Relaxed crystal structures

Cs2HfCl6 (Fm-3m), relaxed in PBE:
{"group": "Fm-3m", "cell": {"a": 10.751}, "sites": [["Cs", "8c", 0.25, 0.25, 0.25], ["Hf", "4a", 0, 0, 0], ["Cl", "24e", 0.2298, 0, 0]]}

Rb2CeCl6 (Fm-3m), relaxed in PBE:
{"group": "Fm-3m", "cell": {"a": 10.706}, "sites": [["Rb", "8c", 0.25, 0.25, 0.25], ["Ce", "4a", 0, 0, 0], ["Cl", "24e", 0.2455, 0, 0]]}

Ba2CaCl6 (Fm-3m), relaxed in PBE:
{"group": "Fm-3m", "cell": {"a": 10.084}, "sites": [["Ba", "8c", 0.25, 0.25, 0.25], ["Ca", "4a", 0, 0, 0], ["Cl", "24e", 0.2593, 0, 0]]}

Cs2CeCl6 (I4/m), relaxed in PBE:
{"group": "I4/m", "cell": {"a": 7.766, "c": 11.089}, "sites": [["Cs", "4d", 0, 0.5, 0.25], ["Ce", "2a", 0, 0, 0], ["Cl", "4e", 0, 0, 0.2377], ["Cl", "8h", 0.2168, 0.2608, 0]]}
